Relaxed structures from a DFT study of these cases:
- the reaction O-H* + HfCp(NMe2)3 → O-Hf(C5H5)(NMe2)2* + HNMe2 (HfCp(NMe2)3 = (cyclopentadienyl)tris(dimethylamido)hafnium) at a full inhibitor layer of trimethoxy(propyl)silane (bound by Si(nPr)(OMe)3 + H* → SiC5H13O2* + CH4O; 2.8 per nm²), less one molecule per cell, on amorphous SiO2 with 4.1 OH per nm²
- (cyclopentadienyl)tris(dimethylamido)hafnium adsorbed on a full inhibitor layer of trimethoxy(propyl)silane (bound by Si(nPr)(OMe)3 + H* → SiC5H13O2* + CH4O; 2.8 per nm²), less one molecule per cell, on amorphous SiO2 with 4.1 OH per nm²
- the reaction O-[C5H13O2Si]* + HfCp(NMe2)3 → O-Hf(C5H5)(NMe2)2* + [C5H13O2Si]NMe2 (HfCp(NMe2)3 = (cyclopentadienyl)tris(dimethylamido)hafnium) at a full inhibitor layer of trimethoxy(propyl)silane (bound by Si(nPr)(OMe)3 + H* → SiC5H13O2* + CH4O; 2.8 per nm²), less one molecule per cell, on amorphous SiO2 with 4.1 OH per nm²
- the reaction O-[C5H13O2Si]* + HfCp(NMe2)3 → O-Hf(C5H5)(NMe2)2* + [C5H13O2Si]NMe2 (HfCp(NMe2)3 = (cyclopentadienyl)tris(dimethylamido)hafnium) at a full inhibitor layer of trimethoxy(propyl)silane (bound by Si(nPr)(OMe)3 + H* → SiC5H13O2* + CH4O; 2.8 per nm²) on amorphous SiO2 with 4.1 OH per nm²
- (cyclopentadienyl)tris(dimethylamido)hafnium adsorbed on a full inhibitor layer of trimethoxy(propyl)silane (bound by Si(nPr)(OMe)3 + H* → SiC5H13O2* + CH4O; 2.8 per nm²) on amorphous SiO2 with 4.1 OH per nm²
- the reaction O-H* + HfCp(NMe2)3 → O-Hf(C5H5)(NMe2)2* + HNMe2 (HfCp(NMe2)3 = (cyclopentadienyl)tris(dimethylamido)hafnium) at a full inhibitor layer of trimethoxy(propyl)silane (bound by Si(nPr)(OMe)3 + H* → SiC5H13O2* + CH4O; 2.8 per nm²) on amorphous SiO2 with 4.1 OH per nm²

They can include metastable forms and reference structures, such as a clean host or a free molecule. Learned potentials proposed many of the starting structures, and made any amorphous part.

A slab (C20H60O68Si33), relaxed in r2SCAN+rVV10 with the first 34 atoms held:
181
Lattice="12.0481 0 0 -0.1842 12.0409 0 0 0 30" pbc="T T F"
H 6.495 8.504 6
H 1.397 2.37 6.221
H 5.891 4.253 6.189
H 11.44 11.547 6.235
O 0.269 11.591 6.618
O 0.771 2.226 6.933
O 8.161 3.645 7.092
H 10.633 4.226 7.212
Si 6.606 3.958 7.436
Si 6.571 8.685 7.449
Si 0.771 0.764 7.654
O 7.192 10.182 7.744
H 2.94 4.14 7.884
Si 9.444 3.98 8.027
O 5.941 2.668 8.148
O 7.549 7.546 8.092
O 5.076 8.57 8.086
O 2.237 0.405 8.21
O 6.488 5.182 8.481
O 9.145 0.083 8.704
O 11.695 0.874 8.784
O 9.067 5.368 8.81
O 3.884 10.753 8.875
O 9.703 2.679 8.951
Si 7.654 6.183 8.968
Si 7.948 10.878 9.001
Si 3.326 0.06 9.346
Si 10.2 1.178 9.301
Si 4.285 9.267 9.312
O 8.806 9.659 9.647
O 2.968 8.441 9.835
O 6.863 11.426 10.101
O 5.329 9.28 10.562
O 2.308 11.819 10.685
Si 3.007 4.292 9.329
O 2.962 5.881 9.511
O 4.471 1.166 9.664
Si 5.364 2.517 9.668
O 4.38 3.749 9.992
O 1.793 3.541 10.103
O 7.299 6.468 10.508
Si 2.822 7.037 10.602
O 6.536 2.624 10.806
O 10.342 1.091 10.905
Si 9.209 9.475 11.21
O 1.373 6.839 11.32
O 10.682 10.04 11.475
Si 1.314 3.318 11.634
O 11.742 3.271 11.561
O 4.115 7.043 11.599
O 9.033 7.958 11.703
Si 7.115 11.463 11.718
O 9.055 3.163 11.824
Si 10.475 2.341 11.926
Si 7.686 7.082 11.947
Si 4.985 8.395 11.922
Si 7.601 2.423 12.015
Si 1.99 0.306 12.118
O 7.943 0.85 12.068
O 8.187 10.343 12.097
O 1.977 1.939 12.21
O 0.297 11.862 12.345
O 1.76 4.603 12.547
O 6.422 7.954 12.509
Si 1.19 6.119 12.779
Si 11.402 10.639 12.79
O 5.908 11.251 12.778
O 4.016 9.267 12.88
O 8.032 5.924 12.987
O 2.727 11.62 13.228
O 0.247 9.392 13.305
O 10.733 1.847 13.431
O 7.114 2.783 13.517
H 4.403 3.977 13.45
O 11.788 5.992 13.507
O 1.949 7.213 13.728
H 9.349 3.907 13.833
Si 3.354 10.299 13.931
O 10.345 11.281 13.858
Si 1.134 8.508 14.329
C 4.566 4.469 14.41
H 5.482 5.06 14.361
Si 5.931 11.289 14.424
Si 10.309 0.726 14.521
Si 8.522 5.795 14.535
H 3.722 5.127 14.627
H 2.313 3.117 14.742
H 0.641 3.73 14.668
O 9.194 4.315 14.691
O 9.712 6.883 14.814
O 6.252 0.764 14.917
O 8.793 1.111 14.944
Si 7.381 1.919 14.893
O 2.275 9.515 14.862
O 4.476 10.821 14.945
Si 11.267 6.531 14.986
O 7.01 10.312 15.111
C 1.44 3.385 15.329
O 4.633 3.466 15.427
O 0.088 7.868 15.381
H 2.024 0.05 15.53
O 7.266 6.11 15.455
H 9.783 9.518 15.735
O 11.262 0.839 15.807
H 1.077 2.52 15.875
H 3.046 1.347 16.159
O 7.111 2.82 16.202
O 1.823 4.419 16.248
O 11.48 5.502 16.204
H 7.022 5.663 16.289
C 2.448 0.482 16.438
Si 5.64 3.366 16.693
Si 6.971 9.731 16.662
C 9.541 9.249 16.764
O -0.013 10.683 16.787
O 8.226 8.731 16.874
O 5.652 8.821 16.937
H 3.635 9.199 16.911
H 2.904 11.775 16.909
Si 11.98 0.227 17.134
H 4.993 6.623 17.053
H 10.24 8.483 17.095
H 1.437 9.273 17.124
Si 0.64 5.028 17.194
O 1.416 0.883 17.349
O 5.986 4.842 17.339
H 3.928 5.231 17.364
H 9.672 10.13 17.401
H 7.793 11.886 17.51
C 4.878 5.705 17.63
H 1.669 7.216 17.613
C 4.469 9.19 17.614
H 4.864 1.272 17.694
C 0.749 9.896 17.689
H 3.719 2.571 17.888
C 7.056 11.154 17.862
H 6.106 11.702 17.87
C 4.787 2.33 17.968
H 4.541 10.181 18.075
O -0.023 3.898 18.173
C 1.366 6.375 18.244
H 9.895 0.329 18.28
H 0.087 9.255 18.269
H 4.264 8.46 18.403
H 1.337 10.513 18.378
C 10.918 0.529 18.62
H 4.886 5.943 18.696
H 2.296 5.994 18.682
H 10.932 1.6 18.845
H 11.615 7.352 18.941
H 1.187 2.469 19.05
C 0.71 3.419 19.295
H 8.394 10.211 19.268
C 7.404 10.677 19.279
C 5.24 2.532 19.416
C 0.438 6.847 19.37
H 6.287 2.235 19.526
H 1.484 4.123 19.619
H 6.714 9.88 19.579
H 11.016 10.671 19.619
H 5.205 3.595 19.67
H 1.316 0.015 19.913
H 0.031 5.982 19.902
H 1.605 8.614 19.878
C 11.02 11.734 19.879
H 8.204 0.575 20.032
H 0.016 3.276 20.126
H 4.366 0.684 20.152
H 3.328 2.09 20.332
C 7.37 11.786 20.321
H 6.545 0.143 20.432
C 4.366 1.751 20.391
C 1.142 7.756 20.371
C 0.459 0.042 20.59
H 10.194 11.863 20.585
H 1.937 7.212 20.887
H 0.416 1.048 21.011
H 0.452 8.136 21.128
H 7.695 11.427 21.3
H 4.701 1.865 21.424
H 0.47 11.389 21.41

A slab (C31H83HfN3O68Si33), relaxed in r2SCAN+rVV10 with the first 34 atoms held:
219
Lattice="12.0481 0 0 -0.1842 12.0409 0 0 0 32.5" pbc="T T F"
H 6.495 8.504 6
H 1.397 2.37 6.221
H 5.891 4.253 6.189
H 11.44 11.547 6.236
O 0.269 11.591 6.618
O 0.771 2.226 6.933
O 8.161 3.645 7.092
H 10.633 4.226 7.212
Si 6.606 3.958 7.436
Si 6.571 8.685 7.449
Si 0.771 0.764 7.654
O 7.192 10.182 7.744
H 2.94 4.14 7.884
Si 9.444 3.98 8.027
O 5.941 2.668 8.148
O 7.549 7.546 8.092
O 5.076 8.57 8.086
O 2.237 0.405 8.21
O 6.488 5.182 8.481
O 9.145 0.083 8.704
O 11.695 0.874 8.784
O 9.067 5.368 8.81
O 3.884 10.753 8.875
O 9.703 2.679 8.951
Si 7.654 6.183 8.968
Si 7.948 10.878 9.001
Si 3.326 0.06 9.347
Si 10.2 1.178 9.301
Si 4.285 9.267 9.312
O 8.806 9.659 9.647
O 2.968 8.441 9.835
O 6.863 11.426 10.101
O 5.329 9.28 10.562
O 2.308 11.819 10.685
Si 3.015 4.3 9.316
O 2.997 5.889 9.487
Si 5.353 2.509 9.643
O 4.466 1.162 9.659
O 4.378 3.742 9.984
O 1.783 3.566 10.067
O 7.398 6.391 10.597
Si 2.807 7.035 10.577
O 6.58 2.603 10.696
O 10.356 1.102 10.908
O 1.328 6.846 11.231
Si 9.148 9.459 11.24
O 11.75 3.288 11.538
O 10.603 10.076 11.518
Si 1.316 3.35 11.601
O 4.075 7.048 11.606
O 9.084 3.206 11.7
Si 7.099 11.498 11.701
O 8.994 7.955 11.801
Si 7.652 2.442 11.883
Si 10.481 2.375 11.909
Si 4.953 8.401 11.914
O 7.979 0.868 12.043
Si 1.953 0.343 12.086
Si 7.665 7.043 12.096
O 8.103 10.327 12.11
O 1.992 1.975 12.162
O 0.238 11.958 12.284
H 4.353 3.705 12.434
O 1.737 4.654 12.489
O 6.369 7.952 12.512
Si 1.158 6.165 12.707
O 5.809 11.368 12.661
Si 11.333 10.76 12.785
O 3.997 9.301 12.854
O 2.653 11.633 13.201
O 7.118 2.908 13.313
H 5.55 4.643 13.333
O 0.214 9.552 13.337
C 4.549 4.212 13.377
O 7.86 6.127 13.428
O 10.67 1.97 13.458
H 3.824 5.009 13.512
O 11.78 6.026 13.464
O 1.905 7.307 13.61
O 10.28 11.457 13.823
H 9.306 4.071 13.885
Si 3.325 10.336 13.892
Si 1.119 8.592 14.27
Si 5.834 11.462 14.297
O 4.427 3.253 14.426
Si 10.177 0.866 14.545
H 2.08 2.879 14.454
H 0.532 3.758 14.517
O 6.121 0.944 14.729
Si 7.236 2.106 14.721
H 9.191 9.364 14.683
O 9.092 4.292 14.797
O 2.288 9.533 14.844
O 8.654 1.314 14.929
H 5.595 6.358 14.898
O 9.823 6.822 14.948
O 4.434 10.926 14.874
Si 8.518 5.836 14.959
Si 11.384 6.537 14.99
O 6.978 10.578 14.97
C 1.355 3.352 15.108
H 3.844 6.37 15.237
O 0.114 7.934 15.332
H 1.34 11.91 15.282
H 2.691 1.174 15.529
C 4.838 6.275 15.68
H 0.944 2.627 15.806
O 6.678 3.125 15.835
O 2.045 4.389 15.82
C 9.332 9.496 15.755
O 11.013 0.902 15.92
Si 5.047 3.51 15.91
C 2.154 0.369 16.021
H 9.415 10.564 15.967
H 10.251 9.033 16.075
O 11.835 5.552 16.171
O 4.94 5.045 16.384
O 7.821 5.96 16.39
H 5.006 7.078 16.39
H 2.692 11.693 16.406
O 8.233 8.923 16.471
Si 6.977 9.947 16.494
H 8.13 3.785 16.811
O 5.62 9.107 16.783
H 3.584 9.288 16.869
O 11.786 10.733 16.928
H 4.677 1.394 17.005
Si 1.148 5.114 16.987
H 2.481 7.118 16.966
O 1.368 0.879 17.099
H 3.23 2.379 17.084
H 10.414 3.282 17.072
Si 11.886 0.304 17.177
C 4.313 2.412 17.195
H 10.068 7.273 17.191
H 0.724 8.976 17.204
H 10.16 4.964 17.486
C 4.457 9.553 17.465
H 8.656 1.664 17.619
H 4.457 10.638 17.614
H 8.202 11.675 17.634
H 6.688 0.045 17.656
C 0.65 9.945 17.685
H 1.644 10.399 17.726
N 8.462 3.737 17.769
C 9.91 3.945 17.778
C 2.231 6.403 17.759
C 7.203 11.252 17.787
H 3.169 5.854 17.914
O 0.577 4.043 18.072
C 10.288 7.603 18.201
H 10.343 8.7 18.177
H 7.112 2.199 18.279
C 8.178 2.398 18.27
H 5.177 5.52 18.3
H 6.323 7.927 18.426
H 4.4 9.056 18.436
H 11.278 7.223 18.498
H 10.048 0.631 18.649
C 4.633 2.823 18.635
Hf 7.873 5.776 18.63
H 5.657 3.19 18.728
H 0.29 9.803 18.705
C 11.124 0.743 18.801
H 1.607 2.429 18.817
H 10.289 3.769 18.78
H 1.105 7.896 18.833
H 4.017 3.683 18.898
H 11.277 1.809 18.984
C 1.904 7.19 19.04
C 1.29 3.424 19.127
N 9.259 7.167 19.105
C 5.498 6.001 19.214
H 7.7 9.746 19.244
C 7.097 10.659 19.198
H 8.572 2.295 19.278
C 6.091 7.306 19.283
H 2.788 7.787 19.288
H 5.065 0.845 19.401
H 2.16 4.005 19.43
H 6.069 10.338 19.382
H 3.381 1.321 19.561
C 4.406 1.69 19.624
H 1.418 11.807 19.642
H 11.059 10.914 19.876
H 0.627 3.344 19.993
C 11.328 11.962 20.041
H 0.618 5.797 20.114
H 8.576 11.887 20.206
H 7.119 0.478 20.319
C 1.51 6.403 20.282
H 9.294 8.898 20.308
C 7.529 11.602 20.314
N 8.352 4.791 20.399
C 9.428 7.808 20.394
C 0.925 0.028 20.457
H 6.647 3.543 20.511
H 10.342 5.47 20.541
C 5.124 5.648 20.533
H 2.319 5.756 20.622
C 6.088 7.7 20.635
H 4.596 1.997 20.656
H 1.169 1.046 20.767
H 4.674 4.712 20.834
H 10.442 7.644 20.789
H 10.889 0.25 20.879
H 6.497 8.621 21.027
C 7.529 3.812 21.088
H 10.085 3.818 21.124
C 9.639 4.828 21.066
H 1.29 7.096 21.098
H 8.711 7.428 21.118
H 8.091 2.887 21.297
H 7.416 11.128 21.292
H 0.957 11.407 21.298
C 5.481 6.687 21.392
H 7.176 4.199 22.055
H 9.554 5.185 22.105
H 5.361 6.69 22.467

A slab (C29H76HfN2O68Si33), relaxed in r2SCAN+rVV10 with the first 34 atoms held:
209
Lattice="12.0481 0 0 -0.1842 12.0409 0 0 0 32.5" pbc="T T F"
H 6.495 8.504 6
H 1.397 2.37 6.221
H 5.891 4.253 6.189
H 11.44 11.547 6.236
O 0.269 11.591 6.618
O 0.771 2.226 6.933
O 8.161 3.645 7.092
H 10.633 4.226 7.212
Si 6.606 3.958 7.436
Si 6.571 8.685 7.449
Si 0.771 0.764 7.654
O 7.192 10.182 7.744
H 2.94 4.14 7.884
Si 9.444 3.98 8.027
O 5.941 2.668 8.148
O 7.549 7.546 8.092
O 5.076 8.57 8.086
O 2.237 0.405 8.21
O 6.488 5.182 8.481
O 9.145 0.083 8.704
O 11.695 0.874 8.784
O 9.067 5.368 8.81
O 3.884 10.753 8.875
O 9.703 2.679 8.951
Si 7.654 6.183 8.968
Si 7.948 10.878 9.001
Si 3.326 0.06 9.347
Si 10.2 1.178 9.301
Si 4.285 9.267 9.312
O 8.806 9.659 9.647
O 2.968 8.441 9.835
O 6.863 11.426 10.101
O 5.329 9.28 10.562
O 2.308 11.819 10.685
Si 3.015 4.293 9.323
O 2.99 5.883 9.496
O 4.471 1.162 9.662
Si 5.36 2.511 9.652
O 4.381 3.741 9.994
O 1.791 3.546 10.08
O 7.365 6.406 10.569
Si 2.814 7.033 10.585
O 6.584 2.62 10.716
O 10.358 1.092 10.906
Si 9.161 9.462 11.233
O 1.351 6.828 11.269
O 10.629 10.033 11.521
Si 1.334 3.328 11.619
O 11.766 3.271 11.57
O 4.09 7.053 11.604
O 9.103 3.189 11.743
Si 7.102 11.497 11.705
O 8.993 7.953 11.768
Si 10.501 2.343 11.929
Si 7.65 2.449 11.914
Si 4.958 8.408 11.919
O 7.967 0.873 12.047
Si 7.658 7.059 12.043
Si 1.949 0.316 12.094
O 8.124 10.338 12.107
O 1.99 1.945 12.183
O 0.242 11.904 12.291
O 1.795 4.621 12.506
O 6.382 7.966 12.512
H 4.55 3.879 12.695
Si 1.205 6.128 12.742
O 5.823 11.355 12.683
Si 11.354 10.698 12.801
O 4.011 9.297 12.878
O 2.638 11.604 13.214
O 7.876 6.07 13.299
O 7.13 2.917 13.354
O 0.227 9.487 13.365
O 10.708 1.889 13.458
O 11.834 5.968 13.503
H 9.332 4.061 13.645
C 4.68 4.439 13.622
H 5.666 4.905 13.607
O 1.952 7.268 13.648
H 3.919 5.214 13.674
O 10.297 11.376 13.844
Si 3.322 10.321 13.916
Si 1.14 8.537 14.306
Si 5.815 11.499 14.315
Si 10.197 0.797 14.547
H 2.2 2.911 14.526
H 0.571 3.642 14.517
O 9.254 4.293 14.577
O 6.094 0.993 14.714
O 4.527 3.542 14.715
Si 7.283 2.09 14.754
Si 8.595 5.785 14.768
O 9.822 6.86 14.848
H 9.159 9.342 14.794
O 8.665 1.231 14.89
O 2.298 9.503 14.873
O 4.417 10.952 14.891
Si 11.363 6.493 15.004
O 6.949 10.642 15.046
C 1.4 3.307 15.145
H 5.596 6.495 15.384
O 0.148 7.857 15.373
H 1.387 11.768 15.436
H 2.666 1.1 15.65
H 3.897 6.011 15.693
H 1.021 2.539 15.817
O 11.019 0.826 15.929
O 1.946 4.397 15.899
C 9.275 9.476 15.867
O 6.856 3.066 15.953
O 7.805 5.874 16.141
C 4.873 6.193 16.141
H 9.402 10.539 16.08
C 2.156 0.291 16.165
Si 5.275 3.529 16.155
O 11.657 5.475 16.211
H 10.159 8.964 16.218
O 8.125 8.959 16.552
Si 6.912 10.034 16.572
H 2.718 11.668 16.598
H 9.181 3.879 16.808
O 5.326 5.021 16.834
H 4.649 1.328 16.898
H 4.799 6.999 16.866
O 5.561 9.183 16.87
H 3.522 9.357 16.949
Si 0.947 5.019 17.041
H 2.162 7.062 17.019
O 11.74 10.666 17.015
Si 11.833 0.246 17.228
O 1.321 0.81 17.199
H 3.338 2.465 17.151
H 8.907 2.235 17.349
C 4.418 2.333 17.269
H 0.752 8.944 17.273
C 4.393 9.593 17.559
C 9.153 3.247 17.692
H 8.093 11.858 17.691
C 1.995 6.341 17.83
H 11.079 7.506 17.848
H 9.385 8.015 17.79
C 0.576 9.876 17.8
H 4.391 10.667 17.768
H 6.558 0.057 17.859
H 2.963 5.835 17.93
C 7.155 11.328 17.891
H 1.535 10.379 17.962
H 10.162 3.249 18.112
O 0.434 3.865 18.07
Hf 7.747 5.61 18.193
C 10.12 7.479 18.384
H 4.322 9.053 18.509
H 9.944 0.709 18.635
N 9.683 6.135 18.642
C 4.783 2.44 18.749
N 8.174 3.709 18.67
H 6.301 8.217 18.688
C 11.022 0.717 18.824
H 4.656 6.116 18.827
H 0.135 9.647 18.771
H 1.507 2.311 18.871
H 5.866 2.508 18.862
H 11.26 1.763 19.032
C 1.264 3.346 19.099
H 4.385 3.381 19.138
C 1.695 7.111 19.128
H 0.661 7.455 19.14
H 2.31 8.018 19.122
H 2.195 3.909 19.207
H 7.975 9.859 19.234
H 4.732 0.337 19.28
C 6.437 7.357 19.316
H 10.267 8.056 19.32
C 7.199 10.632 19.265
H 3.177 1.146 19.422
H 7.839 1.789 19.41
C 5.568 6.241 19.38
H 6.258 10.1 19.425
H 11.509 5.601 19.531
C 4.25 1.275 19.573
C 10.434 5.574 19.734
C 8.121 2.785 19.767
H 1.235 11.693 19.779
H 10.161 4.536 19.92
H 10.847 10.859 19.865
H 0.723 3.397 20.049
C 11.131 11.898 20.063
C 7.507 7.124 20.215
H 9.106 2.672 20.253
C 6.126 5.311 20.272
H 8.567 0.007 20.418
C 1.98 6.37 20.429
H 8.34 7.786 20.398
H 7.406 3.09 20.528
H 5.703 4.353 20.528
H 2.997 5.971 20.452
C 7.434 11.517 20.48
H 6.824 0.216 20.595
H 4.429 1.414 20.642
H 1.288 5.546 20.595
C 0.522 11.971 20.556
H 10.275 6.143 20.672
C 7.32 5.857 20.793
H 10.659 0.188 20.875
H 0.955 0.944 20.875
H 1.879 7.053 21.275
H 7.453 10.906 21.386
H 0.679 11.307 21.408
H 7.993 5.372 21.484

A slab (C26H71HfN3O66Si32), relaxed in r2SCAN+rVV10 with the first 34 atoms held:
199
Lattice="12.0481 0 0 -0.1842 12.0409 0 0 0 32.5" pbc="T T F"
H 6.495 8.504 6
H 1.397 2.37 6.221
H 5.891 4.253 6.189
H 11.44 11.547 6.236
O 0.269 11.591 6.618
O 0.771 2.226 6.933
O 8.161 3.645 7.092
H 10.633 4.226 7.212
Si 6.606 3.958 7.436
Si 6.571 8.685 7.449
Si 0.771 0.764 7.654
O 7.192 10.182 7.744
H 2.94 4.14 7.884
Si 9.444 3.98 8.027
O 5.941 2.668 8.148
O 7.549 7.546 8.092
O 5.076 8.57 8.086
O 2.237 0.405 8.21
O 6.488 5.182 8.481
O 9.145 0.083 8.704
O 11.695 0.874 8.784
O 9.067 5.368 8.81
O 3.884 10.753 8.875
O 9.703 2.679 8.951
Si 7.654 6.183 8.968
Si 7.948 10.878 9.001
Si 3.326 0.06 9.347
Si 10.2 1.178 9.301
Si 4.285 9.267 9.312
O 8.806 9.659 9.647
O 2.968 8.441 9.835
O 6.863 11.426 10.101
O 5.329 9.28 10.562
O 2.308 11.819 10.685
Si 3.017 4.291 9.325
O 3.042 5.887 9.459
O 4.473 1.157 9.658
Si 5.364 2.507 9.664
O 4.376 3.731 9.996
O 1.788 3.593 10.124
O 7.304 6.46 10.516
Si 2.857 7.019 10.561
O 6.532 2.605 10.792
O 10.352 1.105 10.905
O 1.394 6.791 11.228
Si 9.18 9.468 11.218
O 10.652 10.034 11.485
Si 1.291 3.324 11.644
O 11.723 3.289 11.562
O 4.121 7.039 11.592
O 9.014 7.951 11.734
Si 7.103 11.48 11.72
O 9.029 3.165 11.764
Si 10.447 2.367 11.932
Si 4.983 8.393 11.919
Si 7.598 2.425 12.001
Si 7.675 7.062 11.961
Si 1.977 0.305 12.114
O 7.959 0.853 12.061
O 8.143 10.326 12.101
O 1.954 1.937 12.204
O 0.292 11.84 12.331
O 6.41 7.936 12.523
O 1.726 4.594 12.591
Si 1.175 6.129 12.693
Si 11.381 10.641 12.79
O 5.881 11.319 12.779
O 4.019 9.263 12.884
O 7.989 5.9 13.019
O 2.712 11.619 13.231
O 11.718 6.106 13.299
O 0.196 9.383 13.331
O 10.737 1.841 13.424
O 7.053 2.777 13.485
O 1.922 7.225 13.654
Si 3.337 10.296 13.926
O 10.338 11.285 13.86
Si 1.112 8.495 14.316
Si 5.907 11.332 14.427
Si 10.279 0.73 14.506
O 9.276 4.149 14.511
H 4.389 4.356 14.506
Si 8.579 5.617 14.496
Si 11.304 6.464 14.848
O 2.258 9.497 14.849
O 8.747 1.078 14.882
Si 7.361 1.946 14.873
O 9.717 6.734 14.86
O 4.463 10.809 14.943
O 6.229 0.787 14.98
H 1.97 3.974 15.027
H 10.077 4.056 15.041
O 6.987 10.301 15.041
H 4.201 7.351 15.258
H 9.807 9.242 15.349
H 2.368 1.531 15.413
H 2.479 5.603 15.384
O 0.087 7.779 15.355
C 4.048 4.156 15.525
O 7.403 5.607 15.605
H 4.196 3.091 15.718
C 2.593 4.563 15.706
O 11.173 0.868 15.838
O 11.65 5.205 15.8
H 6.91 6.441 15.783
O 6.034 7.919 16.01
H 2.295 11.888 15.971
H 7.199 3.844 16.058
O 7.192 2.878 16.171
H 4.703 4.706 16.205
C 4.637 7.689 16.201
C 2.473 0.889 16.294
Si 6.847 9.315 16.354
C 9.513 9.452 16.375
H 4.122 8.594 16.525
H 9.382 10.531 16.484
O 8.322 8.746 16.705
H 3.421 1.105 16.787
O 0.124 10.785 16.76
H 4.503 6.912 16.958
H 10.303 9.125 17.047
Si 0 0.323 17.104
C 2.057 4.418 17.137
O 1.415 1.126 17.218
H 9.769 2.741 17.197
Si 0.283 4.915 17.288
H 9.57 4.494 17.373
H 0.761 8.949 17.42
H 2.126 3.375 17.461
H 5.029 10.516 17.477
H 1.953 10.256 17.607
C 0.89 10.002 17.673
H 4.966 2.783 17.802
C 10.024 3.603 17.817
H 2.661 5.001 17.842
C 6.043 10.21 17.762
O 11.437 3.716 17.934
H 10.224 6.918 17.892
H 6.582 11.15 17.938
H 6.039 4.867 18.036
H 9.126 0.517 18.101
O 0.161 6.293 18.16
H 6.705 6.485 18.314
H 7.745 5.069 18.445
H 9.538 11.005 18.645
C 11.198 0.544 18.733
C 6.732 5.439 18.657
C 10.974 6.77 18.68
H 0.561 10.154 18.706
C 4.98 2.399 18.811
H 9.592 3.463 18.812
H 5.59 8.385 18.843
C 9.758 0.037 18.858
H 11.255 1.608 18.98
C 6.001 9.38 19.051
H 7.158 2.285 19.225
H 11.158 7.73 19.164
H 2.82 2.151 19.3
H 10.572 6.074 19.422
H 2.449 6.692 19.446
H 7.026 9.208 19.397
H 11.825 0.048 19.485
C 3.854 2.068 19.604
C 6.144 2.128 19.565
H 4.139 10.154 19.843
H 4.113 6.916 20.043
H 1.244 4.587 20.056
N 6.395 5.332 20.06
C 9.173 0.281 20.243
C 5.182 10.037 20.153
C 3.13 6.514 20.292
H 7.962 11.958 20.313
H 5.561 11.034 20.381
H 9.169 1.348 20.485
N 3.229 5.102 20.62
H 7.302 7.174 20.553
H 8.353 5.766 20.745
C 5.74 1.64 20.83
Hf 4.974 4.057 20.785
C 4.323 1.598 20.851
C 1.924 4.551 20.921
C 7.314 6.118 20.859
H 9.583 11.815 21.008
H 2.734 7.091 21.144
H 5.195 9.442 21.069
H 1.999 3.51 21.243
H 6.391 1.342 21.638
H 3.714 1.27 21.681
H 1.435 5.111 21.733
H 7.048 6.067 21.915
H 7.236 3.4 22.615
N 5.31 4.234 22.786
H 3.507 5.145 23.337
C 6.52 3.707 23.382
C 4.406 4.735 23.798
H 6.324 2.837 24.029
H 7.019 4.466 24.002
H 4.877 5.531 24.395
H 4.102 3.945 24.503
